Relaxed structures from a DFT study of one Ne atom in amorphous silicon oxycarbide with 9% C and no H (modelled as Si42C10O64)

They can include metastable forms, forms that only their symmetry keeps from distorting, and reference structures, such as a clean host or a free molecule. Many lattices were held, and may come from another functional. Learned potentials proposed many of the starting structures, and made any amorphous part.

A cell of the film with one added Ne (10 C, 1 Ne, 64 O and 42 Si atoms), relaxed in r2SCAN+rVV10:
117
Lattice="11.5211 0.0333 0.2848 0.0338 11.5168 0.5109 0.2905 0.5199 11.7174" pbc="T T T"
O 0.25 8.834 0.474
Si 11.065 0.726 0.6
Si 7.918 7.417 0.648
O 4.878 2.657 0.843
C 4.297 5.519 0.864
O 9.729 1.337 1.32
O 1.621 4.455 1.406
O 11.361 6.432 1.435
Si 0.413 3.329 1.496
O 6.969 4.508 1.503
O 2.72 1.251 1.592
Si 9.977 5.596 1.616
O 6.614 7.097 1.565
O 8.792 8.419 1.596
Si 5.883 5.706 1.867
O 10.469 4.095 1.954
Si 0.527 9.29 1.998
Si 3.993 2.144 2.095
Si 2.948 5.119 2.133
C 0.264 11.12 2.177
O 7.413 1.409 2.348
Si 1.492 0.653 2.522
O 1.984 8.841 2.526
Si 8.924 1.038 2.67
O 9.272 6.25 2.918
O 4.884 1.131 2.994
C 0.758 2.314 3.078
O 2.586 6.434 3.058
Si 9.208 7.882 3.098
C 3.578 3.661 3.151
O 5.543 5.606 3.447
Si 6.33 1.61 3.516
C 10.759 8.684 3.623
O 9.07 10.977 3.587
Si 2.466 7.912 3.768
Si 10.582 10.489 3.845
O 6.31 3.166 3.866
O 9.557 1.74 3.99
Si 2.096 3.191 4.094
Si 5.1 4.184 4.112
O 8.097 8.061 4.249
O 2.183 11.2 4.183
O 3.897 8.537 4.257
Si 10.9 2.362 4.624
O 1.406 4.551 4.683
O 6.807 0.82 4.805
O 10.438 3.852 5.103
O 2.562 2.187 5.298
Si 11.192 8 5.348
C 1.423 8.423 5.336
Si 1.356 10.338 5.314
O 11.303 10.827 5.273
O 11.013 6.384 5.411
O 5.896 7.713 5.641
O 5.051 4.297 5.721
Si 11.506 4.889 5.712
O 3.606 6.459 5.684
Si 4.33 7.94 5.704
Si 7.378 8.291 5.657
O 7.342 9.875 5.918
O 11.568 1.707 5.993
Si 1.557 1.352 6.261
O 4.966 10.901 6.418
Si 6.565 11.196 6.383
Si 4.173 5.263 6.637
O 10.339 8.585 6.638
O 8.067 7.561 6.923
C 1.929 11.057 6.884
O 0.266 4.554 7
O 2.958 4.401 7.213
Si 1.87 8.051 7.197
C 3.68 8.613 7.368
Si 3.709 10.548 7.386
O 1.839 1.762 7.812
O 5.011 6.044 7.779
O 1.645 6.559 7.813
Si 9.224 8.278 7.801
O 7.21 11.707 7.765
Si 1.576 4.928 7.877
Ne 8.144 4.579 8.149
O 0.875 8.948 8.186
Si 0.911 10.552 8.389
Si 4.644 7.447 8.525
O 8.692 9.639 8.519
O 3.967 11.559 8.688
Si 2.652 0.791 8.875
O 11.047 11.418 8.881
O 9.679 7.239 8.953
O 6.003 8.175 9.026
Si 7.832 10.931 9.035
O 1.565 4.192 9.302
O 10.445 2.415 9.517
Si 10.287 0.785 9.553
O 1.757 10.999 9.724
O 3.868 6.941 9.858
O 6.518 10.551 9.937
O 8.765 11.908 9.913
O 10.712 5.045 10.024
O 2.843 1.783 10.114
Si 10.263 6.584 10.31
Si 6.229 9.036 10.392
Si 2.198 3.261 10.475
Si 10.523 3.567 10.69
O 11.608 7.46 10.653
O 3.578 4.105 10.816
O 6.469 4.735 10.87
O 7.648 8.632 11.04
O 8.982 3.696 11.346
Si 3.98 7.386 11.422
O 4.956 8.725 11.37
C 0.583 2.947 11.537
O 10.928 11.905 11.521
Si 4.969 4.479 11.591
Si 7.929 4.89 11.719
Si 0.834 7.825 11.736
C 9.131 6.412 11.81
O 2.433 7.675 11.792

A cell of the film with one added Ne (10 C, 1 Ne, 64 O and 42 Si atoms), relaxed in r2SCAN+rVV10:
117
Lattice="11.5211 0.0333 0.2848 0.0338 11.5168 0.5109 0.2905 0.5199 11.7174" pbc="T T T"
O 0.249 8.832 0.473
Si 11.066 0.724 0.599
Si 7.919 7.416 0.648
O 4.88 2.655 0.839
C 4.297 5.518 0.864
O 9.729 1.335 1.318
O 1.622 4.454 1.403
O 11.361 6.431 1.435
Si 0.414 3.328 1.495
O 6.97 4.507 1.506
O 2.721 1.248 1.589
Si 9.977 5.596 1.617
O 6.614 7.096 1.565
O 8.793 8.419 1.596
Si 5.883 5.704 1.868
O 10.469 4.093 1.952
Si 0.527 9.288 1.997
Si 3.994 2.143 2.091
Si 2.948 5.117 2.132
C 0.265 11.118 2.176
O 7.414 1.409 2.347
Si 1.493 0.652 2.521
O 1.984 8.84 2.525
Si 8.925 1.037 2.669
O 9.272 6.249 2.918
O 4.885 1.13 2.99
C 0.76 2.312 3.076
C 3.578 3.659 3.148
O 2.586 6.432 3.057
Si 9.208 7.881 3.098
O 5.542 5.605 3.447
Si 6.33 1.608 3.514
C 10.76 8.683 3.622
O 9.071 10.976 3.586
Si 2.467 7.911 3.767
Si 10.582 10.488 3.844
O 6.309 3.163 3.866
O 9.558 1.739 3.988
Si 2.098 3.188 4.092
Si 5.099 4.181 4.111
O 8.096 8.06 4.248
O 2.184 11.198 4.182
O 3.898 8.535 4.256
Si 10.902 2.36 4.622
O 1.408 4.548 4.682
O 6.807 0.817 4.803
O 10.44 3.85 5.098
O 2.564 2.185 5.296
Si 11.193 7.999 5.346
C 1.423 8.422 5.335
Si 1.356 10.337 5.313
O 11.304 10.826 5.272
O 11.016 6.382 5.409
O 5.896 7.711 5.641
O 5.046 4.293 5.719
Si 11.508 4.887 5.71
O 3.605 6.457 5.684
Si 4.33 7.939 5.703
Si 7.378 8.289 5.657
O 7.342 9.873 5.917
O 11.569 1.707 5.992
Si 1.558 1.351 6.259
O 4.967 10.899 6.418
Si 6.565 11.195 6.381
Si 4.173 5.261 6.636
O 10.34 8.583 6.637
O 8.067 7.56 6.922
C 1.929 11.056 6.883
O 0.267 4.552 6.998
O 2.958 4.399 7.214
Si 1.87 8.05 7.197
C 3.68 8.612 7.367
Si 3.709 10.546 7.386
O 1.84 1.761 7.811
O 5.009 6.042 7.779
O 1.644 6.558 7.812
Si 9.225 8.276 7.8
O 7.212 11.705 7.763
Si 1.576 4.927 7.876
O 0.875 8.947 8.185
Si 0.911 10.551 8.388
Si 4.643 7.446 8.525
O 8.693 9.636 8.519
O 3.967 11.557 8.687
Si 2.652 0.789 8.874
O 11.047 11.416 8.88
O 9.68 7.237 8.952
O 6.003 8.172 9.027
Si 7.832 10.928 9.034
O 1.564 4.191 9.302
Ne 5.93 2.079 9.515
O 10.443 2.412 9.518
Si 10.287 0.782 9.553
O 1.757 10.998 9.723
O 3.866 6.94 9.858
O 6.517 10.549 9.933
O 8.765 11.903 9.915
O 10.708 5.042 10.022
O 2.841 1.781 10.114
Si 10.263 6.582 10.31
Si 6.228 9.035 10.392
Si 2.199 3.26 10.474
Si 10.521 3.564 10.69
O 11.61 7.456 10.653
O 3.579 4.103 10.813
O 6.47 4.741 10.872
O 7.647 8.632 11.041
O 8.981 3.695 11.348
Si 3.98 7.385 11.422
O 4.955 8.724 11.37
C 0.583 2.946 11.536
O 10.93 11.902 11.52
Si 4.969 4.479 11.589
Si 7.929 4.89 11.721
Si 0.835 7.824 11.736
C 9.131 6.412 11.811
O 2.434 7.674 11.793

A cell of the film with one added Ne (10 C, 1 Ne, 64 O and 42 Si atoms), relaxed in r2SCAN+rVV10:
117
Lattice="11.5211 0.0333 0.2848 0.0338 11.5168 0.5109 0.2905 0.5199 11.7174" pbc="T T T"
O 0.245 8.833 0.467
Si 11.061 0.725 0.594
Si 7.915 7.414 0.643
O 4.875 2.656 0.836
C 4.293 5.518 0.859
O 9.724 1.335 1.313
O 1.618 4.455 1.398
O 11.356 6.431 1.429
Si 0.41 3.328 1.489
O 6.965 4.506 1.499
O 2.716 1.25 1.585
Si 9.973 5.595 1.61
O 6.611 7.094 1.559
O 8.787 8.419 1.591
O 10.465 4.094 1.947
Si 5.88 5.703 1.862
Si 0.522 9.289 1.991
Si 3.988 2.143 2.087
Si 2.944 5.118 2.127
C 0.26 11.119 2.17
O 7.409 1.41 2.341
Si 1.488 0.652 2.516
O 1.979 8.841 2.519
Ne 6.201 9.967 2.639
Si 8.92 1.037 2.663
O 9.268 6.249 2.911
O 4.879 1.132 2.988
C 0.755 2.313 3.071
C 3.574 3.66 3.144
O 2.582 6.433 3.051
Si 9.204 7.881 3.092
O 5.538 5.605 3.441
Si 6.326 1.609 3.51
C 10.755 8.684 3.616
O 9.065 10.976 3.579
Si 2.461 7.912 3.762
Si 10.577 10.488 3.838
O 6.305 3.164 3.863
O 9.553 1.739 3.982
Si 2.092 3.19 4.088
Si 5.095 4.183 4.106
O 8.095 8.057 4.246
O 2.178 11.199 4.177
O 3.891 8.537 4.251
Si 10.897 2.361 4.617
O 1.402 4.55 4.677
O 6.804 0.815 4.796
O 10.435 3.851 5.094
O 2.558 2.187 5.291
Si 11.187 8 5.341
C 1.417 8.422 5.33
Si 1.35 10.338 5.308
O 11.298 10.827 5.266
O 11.01 6.383 5.405
O 5.891 7.713 5.633
O 5.043 4.296 5.714
Si 11.503 4.889 5.705
O 3.6 6.459 5.679
Si 4.324 7.941 5.697
Si 7.373 8.289 5.651
O 7.339 9.873 5.91
O 11.564 1.707 5.986
Si 1.553 1.352 6.254
O 4.961 10.899 6.411
Si 6.56 11.194 6.375
Si 4.169 5.264 6.632
O 10.333 8.585 6.631
O 8.06 7.561 6.919
C 1.924 11.057 6.877
O 0.263 4.553 6.992
O 2.954 4.402 7.21
Si 1.865 8.051 7.191
C 3.675 8.614 7.361
Si 3.704 10.547 7.379
O 1.834 1.762 7.805
O 5.004 6.046 7.774
O 1.64 6.559 7.806
Si 9.219 8.277 7.796
O 7.203 11.702 7.759
Si 1.572 4.928 7.871
O 0.87 8.947 8.18
Si 0.907 10.552 8.383
Si 4.638 7.45 8.52
O 8.688 9.637 8.515
O 3.963 11.559 8.68
Si 2.647 0.791 8.867
O 9.676 7.238 8.947
O 11.042 11.416 8.874
O 5.996 8.179 9.023
Si 7.827 10.929 9.031
O 1.56 4.192 9.296
Si 10.283 0.783 9.546
O 10.441 2.413 9.511
O 1.753 10.999 9.717
O 3.862 6.943 9.854
O 6.516 10.552 9.937
O 8.761 11.907 9.906
O 10.704 5.042 10.016
O 2.839 1.783 10.107
Si 10.259 6.582 10.304
Si 6.225 9.037 10.39
Si 2.194 3.261 10.469
O 11.605 7.456 10.648
Si 10.519 3.564 10.684
O 3.575 4.104 10.809
O 6.465 4.733 10.865
O 7.644 8.629 11.036
O 8.978 3.694 11.341
Si 3.976 7.386 11.418
O 4.953 8.725 11.37
C 0.579 2.946 11.531
O 10.924 11.903 11.514
Si 4.965 4.478 11.585
Si 7.925 4.888 11.714
Si 0.83 7.824 11.73
C 9.127 6.411 11.805
O 2.429 7.674 11.788

A cell of the film with one added Ne (10 C, 1 Ne, 64 O and 42 Si atoms), relaxed in r2SCAN+rVV10:
117
Lattice="11.5211 0.0333 0.2848 0.0338 11.5168 0.5109 0.2905 0.5199 11.7174" pbc="T T T"
O 0.251 8.833 0.473
Si 11.065 0.725 0.6
Si 7.919 7.415 0.647
Ne 4.804 11.061 0.72
O 4.88 2.656 0.844
C 4.297 5.518 0.863
O 9.728 1.335 1.32
O 1.622 4.454 1.404
O 11.361 6.431 1.433
Si 0.414 3.328 1.496
O 6.969 4.508 1.504
O 2.718 1.253 1.591
Si 9.977 5.596 1.616
O 6.614 7.096 1.565
O 8.792 8.42 1.594
Si 5.883 5.705 1.867
O 10.469 4.094 1.953
Si 0.528 9.289 1.997
Si 3.992 2.143 2.094
Si 2.948 5.118 2.132
C 0.265 11.119 2.176
O 7.412 1.405 2.348
Si 1.492 0.653 2.522
O 1.985 8.841 2.523
Si 8.924 1.036 2.67
O 9.272 6.25 2.916
O 4.881 1.13 2.996
C 0.758 2.313 3.078
C 3.577 3.66 3.15
O 2.585 6.434 3.056
Si 9.208 7.883 3.096
O 5.541 5.606 3.447
Si 6.329 1.609 3.516
C 10.761 8.684 3.621
O 9.071 10.976 3.588
Si 2.467 7.912 3.766
Si 10.583 10.488 3.844
O 6.309 3.166 3.862
O 9.556 1.74 3.99
Si 2.096 3.19 4.093
Si 5.099 4.183 4.11
O 8.097 8.061 4.248
O 2.184 11.199 4.182
O 3.898 8.536 4.255
Si 10.9 2.361 4.624
O 1.406 4.55 4.683
O 6.806 0.823 4.808
O 10.439 3.851 5.101
O 2.562 2.187 5.298
Si 11.193 7.999 5.346
C 1.423 8.422 5.334
Si 1.356 10.338 5.313
O 11.304 10.827 5.272
O 11.015 6.383 5.411
O 5.897 7.715 5.64
O 5.047 4.293 5.718
Si 11.507 4.888 5.712
O 3.606 6.458 5.682
Si 4.33 7.94 5.702
Si 7.378 8.293 5.655
O 7.344 9.877 5.914
O 11.568 1.707 5.993
Si 1.558 1.351 6.261
O 4.967 10.898 6.418
Si 6.565 11.196 6.382
Si 4.173 5.262 6.635
O 10.34 8.585 6.636
O 8.066 7.564 6.922
C 1.93 11.057 6.883
O 0.267 4.553 6.999
O 2.959 4.401 7.214
Si 1.87 8.05 7.196
C 3.679 8.612 7.366
Si 3.709 10.546 7.386
O 1.84 1.76 7.812
O 5.01 6.044 7.777
O 1.645 6.558 7.812
Si 9.226 8.277 7.8
O 7.211 11.704 7.765
Si 1.577 4.927 7.877
O 0.875 8.947 8.184
Si 0.912 10.551 8.389
Si 4.642 7.447 8.523
O 8.695 9.638 8.52
O 3.968 11.557 8.688
Si 2.652 0.789 8.875
O 11.048 11.417 8.881
O 9.68 7.237 8.951
O 6.001 8.176 9.025
Si 7.833 10.928 9.035
O 1.566 4.191 9.302
O 10.446 2.413 9.518
Si 10.289 0.783 9.553
O 1.759 10.996 9.723
O 3.868 6.938 9.857
O 6.521 10.549 9.937
O 8.766 11.906 9.913
O 10.709 5.043 10.022
O 2.843 1.781 10.115
Si 10.263 6.582 10.309
Si 6.229 9.035 10.391
Si 2.199 3.259 10.475
Si 10.523 3.565 10.69
O 11.609 7.458 10.652
O 3.579 4.102 10.816
O 6.47 4.733 10.871
O 7.647 8.627 11.039
O 8.983 3.694 11.348
Si 3.98 7.383 11.421
O 4.956 8.721 11.369
C 0.583 2.947 11.537
O 10.929 11.903 11.521
Si 4.97 4.477 11.591
Si 7.93 4.888 11.72
Si 0.834 7.824 11.735
C 9.131 6.411 11.81
O 2.433 7.673 11.79

A cell of the film with one added Ne (10 C, 1 Ne, 64 O and 42 Si atoms), relaxed in r2SCAN+rVV10:
117
Lattice="11.5211 0.0333 0.2848 0.0338 11.5168 0.5109 0.2905 0.5199 11.7174" pbc="T T T"
O 0.232 8.847 0.492
Si 11.047 0.738 0.618
Si 7.9 7.429 0.667
O 4.861 2.669 0.86
C 4.279 5.532 0.882
O 9.709 1.348 1.336
O 1.604 4.468 1.423
Si 0.396 3.341 1.514
O 6.951 4.52 1.523
O 11.343 6.444 1.452
O 2.7 1.266 1.608
Si 9.96 5.608 1.634
O 6.595 7.108 1.583
O 8.771 8.432 1.617
Si 5.865 5.717 1.887
O 10.451 4.106 1.97
Si 0.51 9.303 2.016
Si 3.974 2.157 2.111
Si 2.929 5.132 2.151
C 0.246 11.133 2.195
O 7.394 1.421 2.365
Si 1.473 0.667 2.54
O 1.967 8.855 2.543
Si 8.905 1.05 2.687
O 9.255 6.261 2.935
Ne 6.217 9.929 2.901
O 4.864 1.145 3.011
C 0.74 2.327 3.095
O 2.567 6.447 3.075
Si 9.191 7.893 3.117
C 3.559 3.674 3.168
Si 6.311 1.621 3.534
O 5.525 5.619 3.466
C 10.743 8.697 3.639
O 9.052 10.989 3.603
Si 2.447 7.925 3.786
O 6.291 3.177 3.885
Si 10.563 10.501 3.862
O 9.538 1.752 4.006
Si 2.078 3.203 4.111
Si 5.081 4.196 4.13
O 2.164 11.214 4.201
O 8.088 8.064 4.277
O 3.877 8.55 4.275
Si 10.882 2.374 4.641
O 1.388 4.563 4.702
O 6.787 0.83 4.821
O 10.42 3.864 5.118
O 2.544 2.2 5.314
Si 1.337 10.351 5.331
O 11.284 10.839 5.29
O 10.996 6.396 5.428
Si 11.173 8.013 5.365
C 1.404 8.436 5.353
O 5.028 4.307 5.738
Si 11.488 4.901 5.729
O 3.589 6.473 5.701
O 5.879 7.732 5.656
Si 4.312 7.955 5.721
Si 7.362 8.303 5.679
O 7.333 9.888 5.936
O 11.55 1.72 6.011
Si 1.539 1.365 6.277
O 4.952 10.907 6.436
Si 6.55 11.207 6.4
Si 4.154 5.277 6.654
O 10.319 8.597 6.654
O 8.045 7.575 6.948
C 1.911 11.07 6.9
O 0.248 4.566 7.017
O 2.939 4.415 7.232
Si 1.851 8.064 7.215
C 3.66 8.626 7.385
Si 3.692 10.56 7.403
O 1.821 1.775 7.829
O 4.991 6.058 7.796
O 1.625 6.572 7.83
Si 9.206 8.29 7.821
O 7.194 11.718 7.782
Si 1.557 4.941 7.895
O 0.855 8.961 8.202
Si 0.894 10.565 8.406
Si 4.624 7.461 8.543
O 8.678 9.651 8.541
O 3.95 11.572 8.704
Si 2.634 0.803 8.891
O 11.03 11.431 8.898
O 9.663 7.251 8.971
O 5.983 8.19 9.043
Si 7.816 10.943 9.054
O 1.547 4.205 9.32
O 10.428 2.427 9.536
Si 10.271 0.797 9.571
O 1.741 11.011 9.741
O 3.85 6.954 9.877
O 8.748 11.921 9.931
O 10.692 5.056 10.042
O 6.502 10.564 9.956
O 2.824 1.795 10.131
Si 10.245 6.596 10.329
Si 6.211 9.049 10.41
Si 2.181 3.273 10.492
Si 10.505 3.578 10.709
O 11.592 7.472 10.671
O 3.561 4.117 10.833
O 6.451 4.748 10.89
O 7.629 8.641 11.057
O 8.965 3.709 11.366
Si 3.963 7.399 11.441
O 4.939 8.738 11.39
O 10.912 11.916 11.538
C 0.565 2.96 11.555
Si 4.951 4.492 11.609
Si 7.911 4.902 11.739
C 9.113 6.425 11.829
O 2.416 7.689 11.811
Si 0.817 7.838 11.754

A cell of the film with one added Ne (10 C, 1 Ne, 64 O and 42 Si atoms), relaxed in r2SCAN+rVV10:
117
Lattice="11.5211 0.0333 0.2848 0.0338 11.5168 0.5109 0.2905 0.5199 11.7174" pbc="T T T"
O 0.238 8.81 0.441
Si 11.054 0.702 0.568
Si 7.907 7.392 0.615
O 4.868 2.633 0.81
C 4.286 5.494 0.83
O 9.717 1.313 1.288
O 1.611 4.431 1.37
O 11.349 6.409 1.403
Si 0.403 3.305 1.463
O 6.958 4.484 1.471
O 6.603 7.073 1.532
O 2.71 1.225 1.558
Si 9.966 5.572 1.584
O 8.78 8.396 1.563
Si 5.872 5.681 1.834
O 10.459 4.071 1.921
Si 0.516 9.266 1.965
Si 3.982 2.119 2.061
Si 2.937 5.094 2.099
C 0.253 11.095 2.144
O 7.403 1.386 2.317
Si 1.482 0.629 2.489
O 1.972 8.817 2.493
Si 8.914 1.014 2.639
O 9.26 6.226 2.885
O 4.873 1.108 2.962
C 0.749 2.29 3.044
O 2.575 6.41 3.023
C 3.567 3.637 3.117
Si 9.196 7.859 3.065
O 5.532 5.583 3.413
Si 6.319 1.586 3.485
C 10.748 8.66 3.589
O 9.059 10.953 3.555
Si 2.455 7.888 3.734
O 6.298 3.142 3.835
Si 10.571 10.465 3.812
O 9.547 1.715 3.959
Si 2.086 3.166 4.061
Si 5.088 4.16 4.077
O 8.085 8.037 4.217
O 3.886 8.513 4.223
O 2.172 11.176 4.151
Si 10.892 2.337 4.591
O 1.395 4.526 4.651
O 6.796 0.797 4.774
O 10.428 3.827 5.067
O 11.292 10.803 5.241
O 2.554 2.163 5.264
Si 11.18 7.976 5.314
C 1.411 8.398 5.302
Si 1.345 10.314 5.281
O 11.003 6.359 5.378
O 5.885 7.69 5.609
Si 7.366 8.267 5.625
O 5.036 4.274 5.685
Si 11.495 4.864 5.679
O 3.593 6.436 5.651
Si 4.318 7.916 5.67
O 7.33 9.851 5.886
O 11.56 1.685 5.96
Si 1.55 1.328 6.227
O 4.955 10.877 6.387
Si 6.553 11.173 6.351
Si 4.16 5.239 6.603
O 10.327 8.561 6.604
O 8.055 7.538 6.891
C 1.918 11.033 6.851
O 0.253 4.529 6.966
O 2.943 4.378 7.178
Si 1.857 8.027 7.164
C 3.667 8.588 7.334
Si 3.697 10.521 7.354
O 4.996 6.018 7.747
O 7.198 11.683 7.734
O 1.833 1.737 7.779
Si 1.563 4.904 7.844
O 1.631 6.535 7.78
Si 9.213 8.254 7.768
O 0.862 8.924 8.152
Ne 5.404 2.693 8.271
Si 0.899 10.528 8.356
Si 4.63 7.423 8.492
O 8.682 9.614 8.487
O 3.956 11.527 8.659
Si 2.641 0.764 8.843
O 11.035 11.394 8.847
O 9.669 7.215 8.92
O 5.989 8.151 8.994
Si 7.821 10.906 9.004
O 1.553 4.167 9.268
Si 10.277 0.76 9.521
O 10.435 2.389 9.485
O 1.743 10.975 9.692
O 3.854 6.917 9.825
O 6.508 10.526 9.905
O 8.754 11.883 9.882
O 10.698 5.02 9.99
O 2.831 1.756 10.083
Si 10.252 6.56 10.278
Si 2.188 3.235 10.441
Si 6.217 9.011 10.359
O 11.598 7.434 10.621
Si 10.513 3.542 10.657
O 3.57 4.078 10.779
O 6.46 4.709 10.837
O 7.636 8.605 11.006
O 8.972 3.671 11.315
O 4.944 8.7 11.338
Si 3.968 7.361 11.389
C 0.572 2.923 11.504
O 10.916 11.88 11.489
Si 4.959 4.453 11.556
Si 7.919 4.865 11.688
Si 0.823 7.801 11.703
C 9.12 6.388 11.778
O 2.422 7.651 11.761

A cell of the film with one added Ne (10 C, 1 Ne, 64 O and 42 Si atoms), relaxed in r2SCAN+rVV10:
117
Lattice="12.1767 0.158 0.2167 0.1586 11.6059 -0.4266 0.2166 -0.4225 12.1184" pbc="T T T"
Si 0.808 10.445 -0.287
Si 2.371 4.038 0.124
O 7.179 9.503 0.17
Si 4.47 6.005 0.271
C 4.895 7.829 0.519
C 3.712 2.783 0.555
Si 3.102 8.58 0.64
Si 11.928 4.82 0.835
Si 5.444 3.279 0.924
O 3.471 0.13 1.019
O 6.44 1.967 1.05
O 10.745 5.886 1.017
C 11.386 3.038 1.127
C 1.685 7.433 1.109
Si 9.44 2.859 1.222
O 0.526 10.079 1.266
C 8.33 4.49 1.387
Si 7.711 9.877 1.624
C 1.284 4.519 1.681
O 7.569 11.442 1.679
Si 3.146 1.526 1.783
O 3.799 5.736 1.82
O 3.148 9.623 1.884
Si 9.541 5.651 2.021
Si 0.567 8.63 1.985
O 9.259 9.657 2.017
O 1.58 1.727 2.188
O 11.288 8.12 2.234
Si 7.286 1.387 2.344
Si 2.221 6.038 2.275
Si 5.738 7.738 2.295
Si 0.517 2.951 2.387
O 5.7 3.87 2.447
O 8.933 7.072 2.421
O 8.774 2.039 2.485
O 6.392 6.296 2.575
O 6.898 8.845 2.558
Si 6.998 4.79 2.719
Si 9.814 8.374 2.791
O 5.24 10.84 2.981
O 3.935 1.56 3.2
Si 4.064 9.738 3.192
O 10.196 4.904 3.32
O 4.637 8.225 3.411
O 0.949 8.842 3.549
O 6.489 1.494 3.768
O 2.018 6.515 3.852
Si 5.081 0.751 4.015
O 12.209 3.082 4.161
O 7.708 4.549 4.17
O 9.788 8.444 4.4
O 3.16 10.312 4.371
Si 9.27 4.613 4.636
Si 1.134 7.675 4.658
O 9.823 3.232 5.28
O 11.896 7.134 5.264
O 9.519 5.933 5.537
Si 10.302 7.364 5.494
Si 3.476 11.401 5.532
O 4.701 0.571 5.595
Si 11.415 2.976 5.58
O 2.15 0.905 5.952
O 1.71 8.426 5.993
O 11.757 1.583 6.352
O 11.793 4.142 6.65
O 9.952 8.02 6.909
O 3.348 10.457 6.858
O 0.811 10.896 6.935
Si 0.877 0.874 6.961
Si 1.908 9.668 7.049
Ne 9.866 11.032 6.993
Si 11.145 4.536 8.096
O 1.331 1.827 8.198
O 9.592 4.02 8.241
O 11.294 6.141 8.204
Si 10.333 7.426 8.351
O 1.857 9.051 8.535
O 2.358 4.344 8.799
O 7.049 3.345 9.122
O 11.032 8.699 9.056
Si 1.328 3.115 9.22
O 4.96 4.921 9.164
O 9.031 6.89 9.158
O 3.36 6.967 9.214
Si 8.663 3.267 9.343
O 11.989 3.847 9.284
O 9.14 1.714 9.45
Si 3.434 5.344 9.538
Si 2.316 8.126 9.762
O 4.656 2.461 9.959
Si 5.706 3.722 9.975
O 9.88 10.941 10.08
O 6.88 7.85 10.219
O 1.147 7.167 10.393
Si 10.569 9.498 10.381
O 3.611 0.143 10.581
Si 8.418 7.407 10.56
Si 9.89 0.936 10.656
O 11.473 1.304 10.656
O 8.863 3.98 10.784
Si 3.557 1.727 10.922
C 1.812 2.462 10.909
O 5.305 9.817 11.002
O 9.497 8.512 11.088
C 2.666 9.206 11.273
O 11.888 9.711 11.253
Si 3.901 10.568 11.259
O 0.513 4.938 11.361
C 3.182 5.201 11.365
Si 6.116 8.514 11.494
Si 0.369 1.465 11.629
Si 1.577 6.159 11.597
O 8.237 6.28 11.714
C 6.06 4.261 11.789
Si 7.909 4.69 11.907
O 0.964 0.021 12.101
O 9.284 1.486 12.059

A cell of the film with one added Ne (10 C, 1 Ne, 64 O and 42 Si atoms), relaxed in r2SCAN+rVV10:
117
Lattice="12.1767 0.158 0.2167 0.1586 11.6059 -0.4266 0.2166 -0.4225 12.1184" pbc="T T T"
Si 0.803 10.442 -0.284
Si 2.372 4.038 0.13
O 7.158 9.565 0.167
Si 4.472 6.007 0.275
C 4.899 7.834 0.519
C 3.713 2.781 0.559
Si 3.104 8.583 0.644
Si 11.93 4.82 0.84
Si 5.447 3.273 0.93
O 3.469 0.129 1.016
O 10.745 5.886 1.017
O 6.438 1.955 1.065
C 11.386 3.039 1.133
C 1.688 7.433 1.113
Si 9.439 2.862 1.228
O 0.522 10.073 1.267
C 8.331 4.491 1.388
Si 7.719 9.885 1.623
C 1.286 4.519 1.687
O 7.608 11.448 1.743
Si 3.143 1.522 1.785
O 3.801 5.739 1.824
O 3.153 9.625 1.887
Si 9.544 5.645 2.024
Si 0.569 8.627 1.99
O 9.27 9.635 1.984
O 1.577 1.725 2.19
O 11.295 8.106 2.249
Si 2.223 6.039 2.28
Si 5.743 7.74 2.292
Si 7.289 1.395 2.367
Si 0.517 2.951 2.394
O 5.702 3.871 2.449
O 8.936 7.061 2.436
O 8.771 2.058 2.5
O 6.909 8.842 2.546
O 6.393 6.297 2.571
Si 7 4.792 2.719
Si 9.817 8.368 2.789
O 5.246 10.844 2.986
O 3.928 1.555 3.204
Si 4.07 9.74 3.195
O 10.201 4.893 3.319
O 4.647 8.23 3.412
O 0.954 8.848 3.552
Ne 10.939 0.31 3.686
O 6.479 1.511 3.783
O 2.016 6.517 3.856
Si 5.077 0.755 4.022
O 12.214 3.085 4.169
O 7.71 4.553 4.171
O 9.785 8.459 4.398
O 3.166 10.31 4.375
Si 9.272 4.615 4.636
Si 1.133 7.68 4.661
O 9.824 3.236 5.285
O 11.892 7.145 5.265
O 9.519 5.942 5.528
Si 10.298 7.376 5.492
Si 3.473 11.4 5.537
O 4.695 0.573 5.601
Si 11.416 2.978 5.585
O 2.143 0.902 5.955
O 1.708 8.428 5.998
O 11.753 1.586 6.362
O 11.794 4.146 6.654
O 9.947 8.025 6.91
O 3.342 10.459 6.864
O 0.805 10.897 6.943
Si 0.874 0.874 6.967
Si 1.903 9.669 7.055
Si 11.145 4.537 8.099
O 1.331 1.827 8.204
O 9.593 4.019 8.244
O 11.291 6.143 8.205
Si 10.328 7.427 8.351
O 1.853 9.05 8.54
O 2.359 4.343 8.804
O 7.049 3.346 9.126
O 11.025 8.697 9.063
Si 1.327 3.116 9.225
O 4.961 4.922 9.169
O 9.027 6.889 9.16
O 3.359 6.967 9.218
Si 8.663 3.268 9.347
O 11.99 3.85 9.288
O 9.138 1.716 9.459
Si 3.434 5.344 9.543
Si 2.313 8.124 9.766
O 4.655 2.462 9.963
Si 5.707 3.722 9.98
O 9.877 10.942 10.082
O 6.882 7.856 10.229
O 1.145 7.165 10.397
Si 10.563 9.499 10.385
O 3.6 0.146 10.579
Si 8.416 7.405 10.561
Si 9.888 0.937 10.664
O 11.471 1.307 10.664
O 8.864 3.986 10.786
Si 3.555 1.729 10.925
C 1.81 2.463 10.916
O 5.289 9.814 10.98
O 9.487 8.515 11.093
C 2.66 9.206 11.277
O 11.882 9.71 11.257
Si 3.891 10.569 11.254
O 0.516 4.937 11.366
C 3.183 5.201 11.37
Si 6.114 8.528 11.495
Si 0.367 1.466 11.636
Si 1.579 6.158 11.602
O 8.234 6.284 11.721
C 6.062 4.259 11.794
Si 7.909 4.692 11.911
O 0.959 0.019 12.106
O 9.283 1.48 12.071
